Relaxed crystal structures

Ba3Ge5 (Cmcm), relaxed in r2SCAN:
{"group": "Cmcm", "cell": {"a": 10.362, "b": 8.686, "c": 10.388}, "sites": [["Ba", "4c", 0, 0.1544, 0.25], ["Ba", "8e", 0.2892, 0, 0], ["Ge", "4c", 0, 0.5716, 0.25], ["Ge", "8f", 0, 0.2045, 0.5732], ["Ge", "8g", 0.1785, 0.7843, 0.25]]}
